Relaxed structures from a DFT study of Si(nPr)(OMe)3 adsorbed on amorphous HfO2 with 6.7 OH per nm²

They can include metastable forms and reference structures, such as a clean host or a free molecule. Learned potentials proposed many of the starting structures, and made any amorphous part.

A slab (C6H44Hf56O129Si), relaxed in r2SCAN+rVV10 with the first 98 atoms held:
236
Lattice="15.2472 0 0 -0.319 15.6743 0 0 0 37" pbc="T T F"
H 7.604 2.005 5
H -0.179 9.842 5
O 8.225 2.324 5.655
O 0.442 10.161 5.655
H 1.45 0.731 6.021
H 4.524 0.803 6.006
H 8.914 8.568 6.021
H 11.988 8.641 6.006
O 8.821 7.727 6.479
O 1.038 15.564 6.479
O 3.826 1.022 6.627
O 11.291 8.86 6.627
H 10.919 1.131 6.691
H 3.136 8.968 6.691
O 7.547 5.319 6.869
O -0.236 13.156 6.869
O 5.129 7.232 7.066
O 12.593 15.069 7.066
Hf 7.816 3.453 7.209
H 10.625 4.383 7.22
Hf 0.033 11.29 7.209
H 2.842 12.22 7.22
O 5.897 3.012 7.3
O 10.089 3.586 7.311
O 13.361 10.85 7.3
O 2.306 11.423 7.311
O 10.721 0.922 7.61
Hf 7.031 7.106 7.559
O 2.938 8.759 7.61
Hf 14.495 14.944 7.559
O 2.511 3.734 7.75
O 9.975 11.571 7.75
O 11.856 6.194 7.916
Hf 10.344 7.409 7.914
O 4.073 14.031 7.916
Hf 2.561 15.247 7.914
Hf 4.123 2.649 7.981
H 1.353 7.215 7.958
Hf 11.587 10.486 7.981
H 8.817 15.052 7.958
O 14.827 1.235 8.287
O 7.044 9.072 8.287
O 0.89 6.638 8.578
O 8.354 14.475 8.578
O 14.596 4.25 8.751
Hf 4.214 7.455 8.782
O 6.813 12.088 8.751
Hf 11.678 15.292 8.782
O 8.764 6.704 8.932
O 0.981 14.541 8.932
Hf 10.463 2.474 9.042
Hf 2.68 10.312 9.042
O 3.262 1.059 9.13
O 8.433 2.797 9.117
Hf 1.417 4.688 9.109
O 10.726 8.896 9.13
O 0.65 10.634 9.117
Hf 8.881 12.526 9.109
Hf 13.088 5.505 9.356
O 3.423 5.713 9.389
O 6.07 6.754 9.431
Hf 5.305 13.342 9.356
O 10.887 13.55 9.389
O 13.534 14.591 9.431
O 11.571 4.074 9.567
O 3.788 11.911 9.567
O 12.37 1.489 9.836
Hf 14.381 2.308 9.78
O 4.587 9.326 9.836
Hf 6.598 10.145 9.78
O 4.514 3.097 9.872
O 11.978 10.934 9.872
O 10.217 0.44 9.973
O 13.995 7.212 9.951
O 2.434 8.277 9.973
O 6.212 15.049 9.951
O 1.076 2.909 10.215
O 8.54 10.746 10.215
O 6.831 4.718 10.661
Hf 7.788 6.702 10.7
Hf 0.68 7.495 10.69
O 14.295 12.555 10.661
Hf 0.005 14.54 10.7
Hf 8.144 15.332 10.69
Hf 4.758 4.939 10.828
Hf 12.222 12.776 10.828
Hf 2.804 2.056 10.92
Hf 10.268 9.893 10.92
O 0.854 5.526 10.956
O 8.318 13.363 10.956
O 11.955 6.266 11.061
O 4.172 14.104 11.061
O 10.081 2.694 11.168
Hf 8.046 3.218 11.179
O 13.575 4.257 11.203
O 2.298 10.531 11.168
Hf 0.263 11.055 11.179
O 5.792 12.095 11.203
O 1.742 0.347 11.338
O 14.602 0.88 11.253
O 7.277 1.345 11.33
O 9.194 8.189 11.337
O 6.804 8.735 11.268
O 14.742 9.185 11.33
O 9.168 5.187 11.542
O 1.412 13.02 11.547
O 3.046 4.077 11.59
Hf 11.344 4.365 11.645
O 10.512 11.918 11.594
Hf 3.519 12.232 11.632
Hf 3.59 8.731 11.743
Hf 11.384 0.912 11.768
O 4.579 6.865 11.793
Hf 13.14 7.799 11.768
O 12.047 14.706 11.792
Hf 5.359 15.646 11.757
O 4.211 1.242 12.164
O 11.678 9.081 12.163
O 9.63 0.087 12.471
O 1.842 7.922 12.467
O 4.346 10.467 12.494
O 12.142 2.625 12.561
Hf 14.941 4.721 12.615
O 14.539 6.727 12.609
Hf 7.165 12.568 12.609
O 6.746 14.565 12.605
O 7.331 6.67 12.726
O 14.81 14.48 12.721
O 5.146 4.565 12.916
O 12.614 12.399 12.919
Hf 0.567 0.931 12.985
Hf 8.031 8.775 12.99
O 2.182 2.28 13.242
O 7.878 3.57 13.248
O 9.645 10.118 13.229
O 0.1 11.41 13.246
O 14.919 2.761 13.267
O 7.142 10.608 13.266
O 10.683 4.864 13.494
O 2.916 12.656 13.53
Hf 3.08 4.218 13.571
Hf 10.54 12.048 13.579
Hf 8.727 5.517 13.737
Hf 12.924 14.517 13.737
O 1.389 5.28 13.783
Hf 5.465 6.692 13.755
O 4.025 8.382 13.836
O 8.847 13.11 13.796
Hf 0.952 13.345 13.758
O 11.814 0.524 13.862
H 14.993 7.13 13.93
H 7.196 14.974 13.923
O 5.934 1.395 14.015
O 13.415 9.232 14.015
O 13.405 4.514 14.1
O 9.433 7.598 14.068
Hf 5.343 10.152 14.145
O 5.629 12.334 14.107
O 1.661 15.421 14.072
Hf 3.669 1.026 14.164
Hf 11.129 8.861 14.162
Hf 13.164 2.294 14.267
O 12.238 7.099 14.305
O 4.455 14.923 14.337
O 14.266 0.536 14.363
Hf 6.184 3.429 14.376
Hf 2.187 7.293 14.37
O 6.46 8.422 14.399
Hf 13.651 11.256 14.377
Hf 9.645 15.12 14.37
O 3.725 5.948 14.622
O 11.187 13.772 14.628
O 4.102 3.039 14.826
O 11.572 10.866 14.822
O 7.569 15.222 14.842
O 6.795 5.375 14.858
O 0.117 7.374 14.855
O 14.278 13.203 14.872
Hf 11.847 5.273 15.07
Hf 4.088 13.102 15.095
O 11.769 3.157 15.605
O 9.732 5.337 15.692
O 4.204 10.94 15.718
O 1.976 13.117 15.708
Hf 6.254 0.317 15.799
H 11.041 2.553 15.842
H 1.163 3.357 15.827
H -0.038 4.67 15.801
Hf 13.715 8.147 15.798
O 10.034 0.663 15.961
O 2.303 8.513 15.954
H 3.476 10.353 16
O 6.67 2.446 16.166
O 14.464 2.787 16.216
O 14.128 10.277 16.171
O 4.206 0.898 16.255
C 0.27 3.759 16.309
O 11.659 8.699 16.251
H 9.338 5.847 16.405
H 9.239 0.712 16.516
H 1.531 8.567 16.538
H 1.575 13.523 16.482
H 4.171 1.798 16.599
O 12.995 6.21 16.608
H 11.601 9.582 16.633
O 5.189 14.079 16.639
H 13.164 14.649 16.738
H 1.59 1.152 16.928
O 12.902 0.954 16.987
H 7.152 2.625 16.977
H 14.606 10.443 16.987
H 0.186 15.469 16.965
H 11.447 14.947 17.126
C 12.47 15.251 17.334
H 0.495 3.977 17.357
H 13.314 5.876 17.449
O 7.391 0.404 17.485
O 14.829 8.239 17.494
H 5.481 13.793 17.505
C 1.073 0.473 17.613
Si 13.942 2.032 17.607
H 2.544 14.921 17.78
H 15.077 7.482 18.027
H 7.346 15.305 17.981
H 11.496 4.214 18.234
H 11.243 2.463 18.335
H 12.689 15.089 18.394
C 1.785 15.371 18.422
C 0.12 1.278 18.508
O 13.212 3.106 18.589
C 11.81 3.301 18.746
H 1.306 14.591 19.021
H 2.634 0.361 19.11
H 0.673 2.052 19.052
H 14.951 0.63 19.291
H 11.597 3.401 19.811

A slab (C6H44Hf56O129Si), relaxed in r2SCAN+rVV10 with the first 98 atoms held:
236
Lattice="15.2472 0 0 -0.319 15.6743 0 0 0 37" pbc="T T F"
H 7.604 2.005 5
H -0.179 9.842 5
O 8.225 2.324 5.655
O 0.442 10.161 5.655
H 1.45 0.731 6.021
H 4.524 0.803 6.006
H 8.914 8.568 6.021
H 11.988 8.641 6.006
O 8.821 7.727 6.479
O 1.038 15.564 6.479
O 3.826 1.022 6.627
O 11.291 8.86 6.627
H 10.919 1.131 6.691
H 3.136 8.968 6.691
O 7.547 5.319 6.869
O -0.236 13.156 6.869
O 5.129 7.232 7.066
O 12.593 15.069 7.066
Hf 7.816 3.453 7.209
H 10.625 4.383 7.22
Hf 0.033 11.29 7.209
H 2.842 12.22 7.22
O 5.897 3.012 7.3
O 10.089 3.586 7.311
O 13.361 10.85 7.3
O 2.306 11.423 7.311
O 10.721 0.922 7.61
Hf 7.031 7.106 7.559
O 2.938 8.759 7.61
Hf 14.495 14.944 7.559
O 2.511 3.734 7.75
O 9.975 11.571 7.75
O 11.856 6.194 7.916
Hf 10.344 7.409 7.914
O 4.073 14.031 7.916
Hf 2.561 15.247 7.914
Hf 4.123 2.649 7.981
H 1.353 7.215 7.958
Hf 11.587 10.486 7.981
H 8.817 15.052 7.958
O 14.827 1.235 8.287
O 7.044 9.072 8.287
O 0.89 6.638 8.578
O 8.354 14.475 8.578
O 14.596 4.25 8.751
Hf 4.214 7.455 8.782
O 6.813 12.088 8.751
Hf 11.678 15.292 8.782
O 8.764 6.704 8.932
O 0.981 14.541 8.932
Hf 10.463 2.474 9.042
Hf 2.68 10.312 9.042
O 3.262 1.059 9.13
O 8.433 2.797 9.117
Hf 1.417 4.688 9.109
O 10.726 8.896 9.13
O 0.65 10.634 9.117
Hf 8.881 12.526 9.109
Hf 13.088 5.505 9.356
O 3.423 5.713 9.389
O 6.07 6.754 9.431
Hf 5.305 13.342 9.356
O 10.887 13.55 9.389
O 13.534 14.591 9.431
O 11.571 4.074 9.567
O 3.788 11.911 9.567
O 12.37 1.489 9.836
Hf 14.381 2.308 9.78
O 4.587 9.326 9.836
Hf 6.598 10.145 9.78
O 4.514 3.097 9.872
O 11.978 10.934 9.872
O 10.217 0.44 9.973
O 13.995 7.212 9.951
O 2.434 8.277 9.973
O 6.212 15.049 9.951
O 1.076 2.909 10.215
O 8.54 10.746 10.215
O 6.831 4.718 10.661
Hf 7.788 6.702 10.7
Hf 0.68 7.495 10.69
O 14.295 12.555 10.661
Hf 0.005 14.54 10.7
Hf 8.144 15.332 10.69
Hf 4.758 4.939 10.828
Hf 12.222 12.776 10.828
Hf 2.804 2.056 10.92
Hf 10.268 9.893 10.92
O 0.854 5.526 10.956
O 8.318 13.363 10.956
O 11.955 6.266 11.061
O 4.172 14.104 11.061
O 10.081 2.694 11.168
Hf 8.046 3.218 11.179
O 13.575 4.257 11.203
O 2.298 10.531 11.168
Hf 0.263 11.055 11.179
O 5.792 12.095 11.203
O 6.821 8.716 11.25
O 1.73 0.352 11.337
O 14.588 0.898 11.268
O 7.278 1.347 11.33
O 9.208 8.182 11.336
O 14.741 9.182 11.33
O 9.195 5.18 11.546
O 1.385 13.024 11.542
O 3.048 4.081 11.594
Hf 11.303 4.394 11.632
O 10.51 11.916 11.591
Hf 3.559 12.204 11.644
Hf 11.373 0.893 11.744
O 4.583 6.867 11.793
Hf 13.143 7.808 11.758
Hf 3.602 8.747 11.765
O 12.043 14.702 11.792
Hf 5.357 15.636 11.768
O 4.213 1.243 12.162
O 11.677 9.079 12.163
O 9.625 0.082 12.468
O 12.129 2.629 12.494
O 1.847 7.923 12.471
Hf 14.949 4.732 12.609
O 14.53 6.728 12.607
O 4.36 10.462 12.553
Hf 7.159 12.557 12.615
O 6.755 14.563 12.61
O 7.347 6.64 12.719
O 14.795 14.507 12.726
O 5.149 4.563 12.921
O 12.61 12.402 12.916
Hf 0.568 0.939 12.991
Hf 8.033 8.769 12.981
O 2.181 2.282 13.231
O 7.882 3.572 13.246
O 9.647 10.117 13.24
O 0.095 11.408 13.248
O 14.925 2.772 13.266
O 7.138 10.599 13.266
O 10.7 4.819 13.529
O 2.902 12.702 13.494
Hf 3.076 4.212 13.58
Hf 10.543 12.054 13.573
Hf 5.465 6.679 13.743
Hf 0.944 13.355 13.737
O 11.808 0.544 13.836
O 1.385 5.277 13.795
Hf 8.735 5.507 13.757
O 8.85 13.113 13.792
Hf 12.929 14.529 13.754
H 14.981 7.135 13.927
O 4.029 8.363 13.859
H 7.21 14.967 13.93
O 5.947 1.393 14.015
O 13.399 9.232 14.016
Hf 13.126 2.315 14.145
O 13.413 4.497 14.108
O 9.445 7.584 14.07
O 5.625 12.346 14.108
O 1.651 15.434 14.068
Hf 3.665 1.024 14.163
Hf 11.133 8.862 14.162
O 12.239 7.086 14.335
O 6.484 8.376 14.345
Hf 5.377 10.128 14.258
O 4.455 14.932 14.308
O 14.244 0.585 14.398
Hf 6.186 3.42 14.378
Hf 2.182 7.291 14.37
Hf 13.647 11.267 14.376
Hf 9.65 15.13 14.371
O 3.724 5.94 14.636
O 11.189 13.785 14.622
O 4.107 3.03 14.824
O 0.106 7.385 14.846
O 11.566 10.876 14.826
O 6.811 5.367 14.871
O 14.259 13.213 14.859
O 7.58 15.213 14.854
Hf 11.871 5.265 15.094
Hf 4.063 13.104 15.073
O 3.972 10.98 15.591
O 11.986 3.103 15.718
O 9.757 5.277 15.705
O 1.948 13.17 15.692
Hf 6.249 0.308 15.796
Hf 13.716 8.155 15.799
H 3.232 10.379 15.801
H 7.422 12.412 15.786
O 2.246 8.538 15.943
H 8.605 11.086 15.899
O 10.086 0.679 15.954
H 11.258 2.516 15.998
O 6.663 2.437 16.171
O 14.13 10.284 16.168
O 6.632 10.561 16.242
O 4.194 0.864 16.252
O 11.666 8.734 16.254
C 7.701 11.517 16.337
H 1.553 13.677 16.407
H 9.313 0.735 16.535
H 9.351 5.682 16.476
H 1.448 8.581 16.495
H 4.138 1.749 16.63
O 12.971 6.243 16.639
H 11.63 9.635 16.596
O 5.207 14.046 16.612
H 8.967 8.776 16.845
H 4.396 6.757 16.866
H 7.142 2.604 16.987
O 5.157 8.655 16.961
H 14.607 10.466 16.981
H 7.905 7.42 17.087
H 7.893 11.771 17.383
O 7.36 0.395 17.495
H 13.249 5.965 17.512
O 14.854 8.242 17.486
H 5.487 13.765 17.484
C 4.674 7.489 17.623
C 8.508 8.163 17.626
Si 6.148 9.755 17.622
H 10.33 6.976 17.802
H -0.114 7.463 17.969
H 7.312 15.308 18.009
H 3.789 7.73 18.216
H 3.42 10.265 18.215
H 5.446 7.057 18.267
H 3.787 11.996 18.252
C 9.602 7.482 18.439
C 7.599 9.031 18.505
O 5.401 10.758 18.664
C 4.005 11.035 18.724
H 10.164 8.219 19.019
H 8.182 9.829 18.979
H 9.177 6.761 19.143
H 7.208 8.439 19.342
H 3.715 11.082 19.774

A slab (C6H44Hf56O129Si), relaxed in r2SCAN+rVV10 with the first 98 atoms held:
236
Lattice="15.2472 0 0 -0.319 15.6743 0 0 0 37" pbc="T T F"
H 7.604 2.005 5
H -0.179 9.842 5
O 8.225 2.324 5.655
O 0.442 10.161 5.655
H 1.45 0.731 6.021
H 4.524 0.803 6.006
H 8.914 8.568 6.021
H 11.988 8.641 6.006
O 8.821 7.727 6.479
O 1.038 15.564 6.479
O 3.826 1.022 6.627
O 11.291 8.86 6.627
H 10.919 1.131 6.691
H 3.136 8.968 6.691
O 7.547 5.319 6.869
O -0.236 13.156 6.869
O 5.129 7.232 7.066
O 12.593 15.069 7.066
Hf 7.816 3.453 7.209
H 10.625 4.383 7.22
Hf 0.033 11.29 7.209
H 2.842 12.22 7.22
O 5.897 3.012 7.3
O 10.089 3.586 7.311
O 13.361 10.85 7.3
O 2.306 11.423 7.311
O 10.721 0.922 7.61
Hf 7.031 7.106 7.559
O 2.938 8.759 7.61
Hf 14.495 14.944 7.559
O 2.511 3.734 7.75
O 9.975 11.571 7.75
O 11.856 6.194 7.916
Hf 10.344 7.409 7.914
O 4.073 14.031 7.916
Hf 2.561 15.247 7.914
Hf 4.123 2.649 7.981
H 1.353 7.215 7.958
Hf 11.587 10.486 7.981
H 8.817 15.052 7.958
O 14.827 1.235 8.287
O 7.044 9.072 8.287
O 0.89 6.638 8.578
O 8.354 14.475 8.578
O 14.596 4.25 8.751
Hf 4.214 7.455 8.782
O 6.813 12.088 8.751
Hf 11.678 15.292 8.782
O 8.764 6.704 8.932
O 0.981 14.541 8.932
Hf 10.463 2.474 9.042
Hf 2.68 10.312 9.042
O 3.262 1.059 9.13
O 8.433 2.797 9.117
Hf 1.417 4.688 9.109
O 10.726 8.896 9.13
O 0.65 10.634 9.117
Hf 8.881 12.526 9.109
Hf 13.088 5.505 9.356
O 3.423 5.713 9.389
O 6.07 6.754 9.431
Hf 5.305 13.342 9.356
O 10.887 13.55 9.389
O 13.534 14.591 9.431
O 11.571 4.074 9.567
O 3.788 11.911 9.567
O 12.37 1.489 9.836
Hf 14.381 2.308 9.78
O 4.587 9.326 9.836
Hf 6.598 10.145 9.78
O 4.514 3.097 9.872
O 11.978 10.934 9.872
O 10.217 0.44 9.973
O 13.995 7.212 9.951
O 2.434 8.277 9.973
O 6.212 15.049 9.951
O 1.076 2.909 10.215
O 8.54 10.746 10.215
O 6.831 4.718 10.661
Hf 7.788 6.702 10.7
Hf 0.68 7.495 10.69
O 14.295 12.555 10.661
Hf 0.005 14.54 10.7
Hf 8.144 15.332 10.69
Hf 4.758 4.939 10.828
Hf 12.222 12.776 10.828
Hf 2.804 2.056 10.92
Hf 10.268 9.893 10.92
O 0.854 5.526 10.956
O 8.318 13.363 10.956
O 11.955 6.266 11.061
O 4.172 14.104 11.061
O 10.081 2.694 11.168
Hf 8.046 3.218 11.179
O 13.575 4.257 11.203
O 2.298 10.531 11.168
Hf 0.263 11.055 11.179
O 5.792 12.095 11.203
O 6.819 8.716 11.25
O 1.731 0.352 11.336
O 14.588 0.897 11.268
O 7.279 1.348 11.33
O 9.207 8.183 11.336
O 14.74 9.183 11.33
O 9.195 5.183 11.547
O 1.386 13.024 11.543
O 3.048 4.082 11.593
Hf 11.303 4.394 11.633
O 10.511 11.915 11.589
Hf 3.561 12.203 11.646
Hf 11.374 0.894 11.743
O 4.582 6.87 11.791
Hf 13.142 7.809 11.757
Hf 3.599 8.752 11.77
O 12.044 14.701 11.793
Hf 5.357 15.633 11.773
O 4.219 1.25 12.16
O 11.674 9.078 12.164
O 9.627 0.085 12.467
O 12.129 2.629 12.494
O 1.846 7.925 12.472
Hf 14.948 4.731 12.609
O 14.528 6.728 12.605
O 4.356 10.465 12.568
Hf 7.16 12.557 12.615
O 6.764 14.565 12.607
O 7.345 6.643 12.718
O 14.797 14.507 12.727
O 5.15 4.565 12.919
O 12.611 12.402 12.917
Hf 0.567 0.938 12.99
Hf 8.029 8.771 12.978
O 2.18 2.281 13.226
O 7.883 3.576 13.246
O 9.644 10.119 13.238
O 0.094 11.407 13.249
O 14.925 2.771 13.265
O 7.13 10.597 13.265
O 10.698 4.82 13.531
O 2.902 12.699 13.497
Hf 3.075 4.211 13.578
Hf 10.546 12.056 13.571
Hf 5.457 6.681 13.735
Hf 0.943 13.352 13.738
O 11.811 0.544 13.835
O 1.381 5.272 13.798
Hf 8.734 5.509 13.755
O 8.855 13.119 13.78
Hf 12.93 14.528 13.755
H 14.975 7.14 13.925
O 4.032 8.362 13.863
H 7.214 14.963 13.927
O 5.959 1.403 14.012
O 13.394 9.232 14.018
Hf 13.127 2.315 14.145
O 13.412 4.497 14.106
O 9.437 7.589 14.075
O 5.628 12.355 14.107
O 1.653 15.436 14.066
Hf 3.663 1.023 14.156
Hf 11.13 8.864 14.165
O 12.234 7.087 14.337
Hf 5.378 10.132 14.276
O 4.466 14.939 14.276
O 14.245 0.584 14.399
Hf 6.186 3.426 14.377
Hf 2.178 7.281 14.372
O 6.486 8.372 14.357
Hf 13.647 11.265 14.378
Hf 9.654 15.131 14.368
O 3.722 5.935 14.625
O 11.19 13.785 14.623
O 4.107 3.028 14.819
O 0.101 7.388 14.843
O 11.565 10.874 14.825
O 6.816 5.371 14.872
O 14.26 13.212 14.859
O 7.583 15.209 14.853
Hf 11.873 5.266 15.096
Hf 4.068 13.119 15.067
O 4.002 11.011 15.628
O 11.986 3.102 15.717
O 9.761 5.288 15.71
H 8.652 11.081 15.71
O 1.952 13.18 15.689
Hf 6.256 0.321 15.787
Hf 13.714 8.153 15.803
H 7.524 12.457 15.825
O 10.086 0.688 15.947
H 3.28 10.412 15.89
H 11.258 2.513 15.995
O 2.251 8.486 15.967
O 4.196 0.861 16.243
O 6.656 2.447 16.176
O 14.127 10.282 16.17
O 6.706 10.598 16.198
O 11.654 8.727 16.261
C 7.815 11.507 16.269
H 7.937 7.951 16.432
H 1.554 13.675 16.409
H 9.314 0.749 16.528
H 9.355 5.68 16.487
H 1.46 8.541 16.526
H 4.136 1.749 16.616
O 12.98 6.237 16.636
H 11.622 9.628 16.605
O 5.205 14.067 16.606
H 5.642 6.745 16.732
O 5.163 8.757 16.941
H 7.134 2.613 16.992
H 14.605 10.462 16.982
H 3.956 7.134 17.177
C 5 7.395 17.336
H 8.122 11.65 17.308
O 7.363 0.401 17.49
H 13.271 5.954 17.503
C 8.294 8.038 17.463
O 14.847 8.24 17.489
H 9.346 8.329 17.451
H 5.326 13.912 17.544
Si 6.263 9.769 17.574
H 8.195 7.066 17.955
H -0.126 7.471 17.989
H 7.342 15.292 17.956
O 7.546 9.003 18.214
H 4.807 11.513 18.344
H 5.26 7.256 18.389
C 5.566 10.905 18.852
H 6.339 11.594 19.213
H 4.171 9.472 19.661
C 4.926 10.171 20.037
H 5.684 9.565 20.543
H 3.495 11.713 20.552
C 4.28 11.125 21.033
H 5.017 11.823 21.438
H 3.831 10.589 21.871

A slab (C6H44Hf56O129Si), relaxed in r2SCAN+rVV10 with the first 98 atoms held:
236
Lattice="15.2472 0 0 -0.319 15.6743 0 0 0 37" pbc="T T F"
H 7.604 2.005 5
H -0.179 9.842 5
O 8.225 2.324 5.655
O 0.442 10.161 5.655
H 1.45 0.731 6.021
H 4.524 0.803 6.006
H 8.914 8.568 6.021
H 11.988 8.641 6.006
O 8.821 7.727 6.479
O 1.038 15.564 6.479
O 3.826 1.022 6.627
O 11.291 8.86 6.627
H 10.919 1.131 6.691
H 3.136 8.968 6.691
O 7.547 5.319 6.869
O -0.236 13.156 6.869
O 5.129 7.232 7.066
O 12.593 15.069 7.066
Hf 7.816 3.453 7.209
H 10.625 4.383 7.22
Hf 0.033 11.29 7.209
H 2.842 12.22 7.22
O 5.897 3.012 7.3
O 10.089 3.586 7.311
O 13.361 10.85 7.3
O 2.306 11.423 7.311
O 10.721 0.922 7.61
Hf 7.031 7.106 7.559
O 2.938 8.759 7.61
Hf 14.495 14.944 7.559
O 2.511 3.734 7.75
O 9.975 11.571 7.75
O 11.856 6.194 7.916
Hf 10.344 7.409 7.914
O 4.073 14.031 7.916
Hf 2.561 15.247 7.914
Hf 4.123 2.649 7.981
H 1.353 7.215 7.958
Hf 11.587 10.486 7.981
H 8.817 15.052 7.958
O 14.827 1.235 8.287
O 7.044 9.072 8.287
O 0.89 6.638 8.578
O 8.354 14.475 8.578
O 14.596 4.25 8.751
Hf 4.214 7.455 8.782
O 6.813 12.088 8.751
Hf 11.678 15.292 8.782
O 8.764 6.704 8.932
O 0.981 14.541 8.932
Hf 10.463 2.474 9.042
Hf 2.68 10.312 9.042
O 3.262 1.059 9.13
O 8.433 2.797 9.117
Hf 1.417 4.688 9.109
O 10.726 8.896 9.13
O 0.65 10.634 9.117
Hf 8.881 12.526 9.109
Hf 13.088 5.505 9.356
O 3.423 5.713 9.389
O 6.07 6.754 9.431
Hf 5.305 13.342 9.356
O 10.887 13.55 9.389
O 13.534 14.591 9.431
O 11.571 4.074 9.567
O 3.788 11.911 9.567
O 12.37 1.489 9.836
Hf 14.381 2.308 9.78
O 4.587 9.326 9.836
Hf 6.598 10.145 9.78
O 4.514 3.097 9.872
O 11.978 10.934 9.872
O 10.217 0.44 9.973
O 13.995 7.212 9.951
O 2.434 8.277 9.973
O 6.212 15.049 9.951
O 1.076 2.909 10.215
O 8.54 10.746 10.215
O 6.831 4.718 10.661
Hf 7.788 6.702 10.7
Hf 0.68 7.495 10.69
O 14.295 12.555 10.661
Hf 0.005 14.54 10.7
Hf 8.144 15.332 10.69
Hf 4.758 4.939 10.828
Hf 12.222 12.776 10.828
Hf 2.804 2.056 10.92
Hf 10.268 9.893 10.92
O 0.854 5.526 10.956
O 8.318 13.363 10.956
O 11.955 6.266 11.061
O 4.172 14.104 11.061
O 10.081 2.694 11.168
Hf 8.046 3.218 11.179
O 13.575 4.257 11.203
O 2.298 10.531 11.168
Hf 0.263 11.055 11.179
O 5.792 12.095 11.203
O 1.734 0.351 11.336
O 14.596 0.905 11.271
O 7.283 1.347 11.333
O 9.204 8.185 11.335
O 6.813 8.725 11.265
O 14.744 9.185 11.33
O 1.404 13.035 11.543
O 3.047 4.083 11.595
Hf 11.328 4.381 11.641
O 9.192 5.193 11.559
O 10.501 11.926 11.579
Hf 3.526 12.228 11.635
Hf 3.596 8.725 11.741
Hf 11.354 0.878 11.764
O 4.592 6.861 11.792
Hf 13.142 7.793 11.78
O 12.055 14.718 11.791
Hf 5.357 15.638 11.773
O 4.219 1.251 12.151
O 11.702 9.107 12.153
O 9.627 0.032 12.485
O 12.136 2.605 12.508
O 1.856 7.912 12.467
O 4.357 10.457 12.482
Hf 14.97 4.738 12.594
O 14.581 6.745 12.592
Hf 7.159 12.576 12.61
O 6.761 14.572 12.612
O 7.347 6.662 12.727
O 14.804 14.509 12.722
O 5.155 4.559 12.919
O 12.615 12.387 12.894
Hf 0.574 0.941 12.989
Hf 8.036 8.77 12.988
O 2.186 2.278 13.225
O 7.89 3.558 13.249
O 9.651 10.113 13.212
O 0.096 11.422 13.245
O 14.936 2.782 13.296
O 7.156 10.61 13.265
O 10.672 4.73 13.546
O 2.89 12.614 13.525
Hf 3.084 4.214 13.582
Hf 10.539 12.046 13.559
Hf 12.938 14.542 13.736
O 1.393 5.275 13.808
Hf 8.731 5.504 13.753
Hf 5.478 6.682 13.753
O 4.04 8.375 13.831
O 8.852 13.121 13.817
Hf 0.954 13.355 13.752
O 11.781 0.543 13.891
H 15.019 7.162 13.91
H 7.196 15.055 13.934
O 5.928 1.385 14.019
O 13.381 4.541 13.983
O 13.434 9.265 14.02
O 9.452 7.595 14.06
Hf 11.136 8.873 14.141
Hf 5.349 10.15 14.138
O 5.62 12.33 14.082
O 1.646 15.425 14.064
Hf 3.673 1.018 14.155
Hf 13.142 2.348 14.163
O 12.263 7.114 14.183
O 4.427 14.906 14.265
O 14.237 0.6 14.391
Hf 6.182 3.399 14.371
Hf 2.208 7.294 14.374
O 6.472 8.416 14.394
Hf 13.645 11.288 14.366
Hf 9.633 15.072 14.428
O 11.214 13.761 14.549
O 3.743 5.943 14.624
O 4.106 3.029 14.824
O 0.139 7.419 14.832
O 11.561 10.871 14.818
O 14.262 13.232 14.848
O 6.829 5.36 14.854
O 7.567 15.278 14.857
Hf 11.902 5.341 15.027
Hf 4.078 13.102 15.082
H 10.24 2.028 15.549
O 9.812 5.402 15.698
O 4.194 10.932 15.691
O 1.967 13.153 15.698
O 9.96 1.143 15.813
O 12.16 3.254 15.785
Hf 13.771 8.212 15.791
Hf 6.233 0.296 15.855
O 2.332 8.527 15.947
H 3.473 10.335 15.972
O 4.167 0.852 16.238
O 6.684 2.437 16.167
O 11.681 8.668 16.218
O 14.117 10.336 16.181
H 9.465 5.965 16.397
H 1.589 13.623 16.448
O 13.057 6.278 16.549
H 1.562 8.602 16.531
H 4.096 1.73 16.632
H 11.731 2.898 16.618
H 11.593 9.541 16.619
O 5.149 14.032 16.599
O 9.706 14.732 16.599
H 12.911 0.665 16.681
H 10.164 12.737 16.848
H 8.429 13.162 16.936
H 12.26 13.872 16.851
H 7.043 2.677 17.023
H 14.606 10.522 16.987
H 9.223 3.463 17.086
H 14.571 14.834 17.064
C 9.441 13.479 17.205
Si 10.555 0.602 17.374
H 13.423 5.913 17.355
C 12.388 0.237 17.549
O 14.904 8.31 17.468
H 5.523 13.935 17.479
O 7.042 0.189 17.638
C 12.545 14.468 17.723
O 10.793 2.293 17.816
C 14.056 14.389 17.919
C 9.685 3.152 18.029
H -0.049 7.55 17.973
H 14.393 13.352 18.005
H 7.897 0.23 18.092
H 9.51 13.563 18.289
H 12.74 0.84 18.395
H 10.03 4.052 18.545
H 12.04 14.011 18.581
O 9.595 0.232 18.695
H 8.926 2.67 18.654
H 14.362 14.925 18.821
C 9.833 0.666 20.025
H 10.521 1.514 20.059
H 8.884 0.956 20.48
H 9.939 15.516 20.604
